Relaxed crystal structures

LiLa (Pm-3m), relaxed in r2SCAN:
{"group": "Pm-3m", "cell": {"a": 3.923}, "sites": [["La", "1a", 0, 0, 0], ["Li", "1b", 0.5, 0.5, 0.5]]}

LaAl (Cmcm), relaxed in r2SCAN:
{"group": "Cmcm", "cell": {"a": 9.473, "b": 7.794, "c": 5.757}, "sites": [["La", "8g", 0.3231, 0.1626, 0.25], ["Al", "4a", 0, 0, 0], ["Al", "4c", 0, 0.3009, 0.25]]}

LaMg (Fd-3m), relaxed in r2SCAN:
{"group": "Fd-3m", "origin": 1, "cell": {"a": 7.843}, "sites": [["La", "8a", 0, 0, 0], ["Mg", "8b", 0.5, 0.5, 0.5]]}

LaSi (Pnma), relaxed in r2SCAN:
{"group": "Pnma", "cell": {"a": 8.463, "b": 4.025, "c": 6.082}, "sites": [["La", "4c", 0.1799, 0.25, 0.1141], ["Si", "4c", 0.0316, 0.25, 0.6135]]}
